Relaxed structures: Im-3m Li(100) on Pnma PdGe(101)

5 cells of Li(100) on 2 of PdGe(101), with [001] along [010]; the film is strained by +1.3% and −1.7% in the plane and +0.4% along its normal. The learned potential PET-MAD placed the film on the substrate, for up to three pairs of terminations. DFT then relaxed up to 6 Å on each side of the interface, with the rest of the substrate held and the rest of the film rigid, and the same atoms of each slab alone.

The interface (Ge24Li35Pd24), relaxed in r2SCAN+rVV10:
83
Lattice="3.5183 0 0 0 17.0821 0 0 0 35.84" pbc="T T F"
Ge 2.637 1.617 6.57
Ge 2.637 10.158 6.57
Pd 2.639 4.086 6.691
Pd 0.873 8.366 6.71
Pd 2.639 12.627 6.691
Pd 0.873 16.907 6.71
Ge 2.637 6.556 7.199
Ge 2.637 15.097 7.199
Ge 0.879 4.451 8.302
Ge 0.879 12.992 8.302
Ge 0.884 0.856 8.918
Ge 0.884 9.397 8.918
Pd 2.644 2.615 9.169
Pd 0.877 6.872 9.191
Pd 2.644 11.157 9.169
Pd 0.877 15.414 9.191
Pd 2.638 0.154 10.76
Pd 0.88 4.383 10.801
Pd 2.638 8.695 10.76
Pd 0.88 12.925 10.801
Ge 2.637 6.21 10.942
Ge 2.637 14.751 10.942
Ge 2.639 2.639 11.616
Ge 2.639 11.18 11.616
Ge 0.88 0.497 12.542
Ge 0.88 9.038 12.542
Ge 0.88 5.479 13.205
Ge 0.879 14.015 13.201
Pd 0.88 3.001 13.406
Pd 2.639 7.292 13.387
Pd 0.879 11.538 13.406
Pd 2.639 15.828 13.383
Pd 0.88 0.499 14.999
Pd 2.64 4.838 14.984
Pd 0.88 9.046 14.998
Pd 2.638 13.359 14.985
Ge 2.639 2.317 15.172
Ge 2.639 10.858 15.188
Ge 2.639 7.29 15.906
Ge 2.639 15.821 15.888
Ge 0.879 13.671 16.933
Ge 0.882 5.173 16.961
Ge 0.883 1.571 17.395
Ge 0.879 10.158 17.378
Pd 2.646 3.377 17.457
Pd 2.638 11.925 17.514
Pd 0.879 7.712 17.61
Pd 0.879 16.185 17.594
Li 2.638 14.455 18.697
Li 2.635 6.066 18.813
Li 2.637 0.612 19.072
Li 2.638 9.482 19.072
Li 0.902 3.487 19.299
Li 0.877 12.028 19.606
Li 0.877 7.954 20.426
Li 0.876 15.752 20.443
Li 0.855 1.552 21.177
Li 0.831 5.259 21.241
Li 2.627 13.601 22.125
Li 2.628 10.267 22.162
Li 2.612 3.389 22.489
Li 2.612 6.994 22.639
Li 2.621 16.913 22.617
Li 0.861 1.699 24.229
Li 0.861 5.115 24.229
Li 0.861 8.532 24.229
Li 0.861 11.948 24.229
Li 0.861 15.365 24.229
Li 2.619 3.412 25.92
Li 2.619 6.828 25.92
Li 2.619 10.244 25.92
Li 2.619 13.661 25.92
Li 2.619 17.077 25.92
Li 0.862 1.71 27.603
Li 0.862 5.127 27.603
Li 0.862 8.543 27.603
Li 0.862 11.96 27.603
Li 0.862 15.376 27.603
Li 2.62 0.004 29.458
Li 2.62 3.421 29.458
Li 2.62 6.837 29.458
Li 2.62 10.254 29.458
Li 2.62 13.67 29.458

The strained slab of Im-3m Li(100) alone (Li35), relaxed in r2SCAN+rVV10:
35
Lattice="3.5183 0 0 0 17.0821 0 0 0 24" pbc="T T F"
Li 2.624 0.029 6.779
Li 2.627 3.446 6.782
Li 2.627 6.862 6.776
Li 2.631 10.287 6.784
Li 2.628 13.692 6.772
Li 0.866 1.736 8.636
Li 0.868 5.152 8.633
Li 0.869 8.566 8.632
Li 0.87 11.995 8.637
Li 0.867 15.397 8.628
Li 2.624 0.018 10.313
Li 2.627 3.435 10.317
Li 2.624 6.85 10.312
Li 2.625 10.268 10.309
Li 2.623 13.69 10.32
Li 0.868 1.725 12
Li 0.868 5.141 12
Li 0.868 8.558 12
Li 0.868 11.974 12
Li 0.868 15.391 12
Li 2.626 0.021 13.69
Li 2.626 3.437 13.69
Li 2.626 6.854 13.69
Li 2.626 10.27 13.69
Li 2.626 13.687 13.69
Li 0.869 1.736 15.373
Li 0.869 5.153 15.373
Li 0.869 8.569 15.373
Li 0.869 11.986 15.373
Li 0.869 15.402 15.373
Li 2.627 0.03 17.228
Li 2.627 3.447 17.228
Li 2.627 6.863 17.228
Li 2.627 10.279 17.228
Li 2.627 13.696 17.228

The interface (Ge24Li35Pd24), relaxed in r2SCAN+rVV10:
83
Lattice="3.5183 0 0 0 17.0821 0 0 0 36" pbc="T T F"
Ge 0.874 4.496 6.558
Ge 0.874 13.037 6.558
Ge 0.882 0.857 7.08
Ge 0.882 9.398 7.08
Pd 2.642 2.71 7.352
Pd 2.642 11.251 7.352
Pd 0.876 6.882 7.486
Pd 0.876 15.423 7.486
Pd 2.635 0.208 8.949
Pd 2.635 8.749 8.949
Pd 0.878 4.379 9.034
Pd 0.878 12.92 9.034
Ge 2.636 6.243 9.105
Ge 2.636 14.784 9.105
Ge 2.637 2.654 9.79
Ge 2.637 11.195 9.79
Ge 0.877 0.507 10.727
Ge 0.877 9.048 10.727
Ge 0.88 5.48 11.393
Ge 0.88 14.021 11.393
Pd 0.88 2.99 11.597
Pd 2.639 7.289 11.566
Pd 0.88 11.531 11.597
Pd 2.639 15.83 11.566
Pd 2.639 4.795 13.144
Pd 0.879 0.502 13.221
Pd 0.879 9.037 13.222
Pd 2.639 13.348 13.185
Ge 2.639 2.307 13.425
Ge 2.639 10.861 13.402
Ge 2.639 15.842 14.042
Ge 2.639 7.302 14.065
Ge 0.88 5.174 14.889
Ge 0.88 13.697 14.986
Ge 0.88 10.121 15.678
Ge 0.88 1.595 15.751
Pd 2.639 3.403 15.759
Pd 0.88 7.635 15.845
Pd 2.639 11.957 15.763
Pd 0.88 16.175 15.832
Pd 0.88 5.196 17.311
Pd 2.639 9.504 17.368
Pd 2.639 0.976 17.492
Pd 0.88 13.675 17.509
Ge 2.639 15.514 17.544
Ge 2.639 6.961 17.774
Ge 2.639 3.617 18.294
Ge 2.639 11.9 18.259
Li 0.88 8.438 18.98
Li 0.88 16.412 19.009
Li 0.88 2.014 19.241
Li 0.881 5.226 19.776
Li 2.639 14.23 19.763
Li 0.88 12.282 20.052
Li 2.639 10.184 20.363
Li 2.64 0.279 20.936
Li 2.64 7.143 20.917
Li 2.64 3.387 21.089
Li 0.881 15.271 22.372
Li 0.881 8.8 22.6
Li 0.881 5.279 22.722
Li 0.881 12.007 22.72
Li 0.881 1.766 22.808
Li 2.64 0.088 24.425
Li 2.64 3.504 24.425
Li 2.64 6.921 24.425
Li 2.64 10.337 24.425
Li 2.64 13.754 24.425
Li 0.88 1.801 26.116
Li 0.88 5.217 26.116
Li 0.88 8.633 26.116
Li 0.88 12.05 26.116
Li 0.88 15.466 26.116
Li 2.641 0.099 27.799
Li 2.641 3.516 27.799
Li 2.641 6.932 27.799
Li 2.641 10.349 27.799
Li 2.641 13.765 27.799
Li 0.882 1.81 29.654
Li 0.882 5.226 29.654
Li 0.882 8.643 29.654
Li 0.882 12.059 29.654
Li 0.882 15.476 29.654
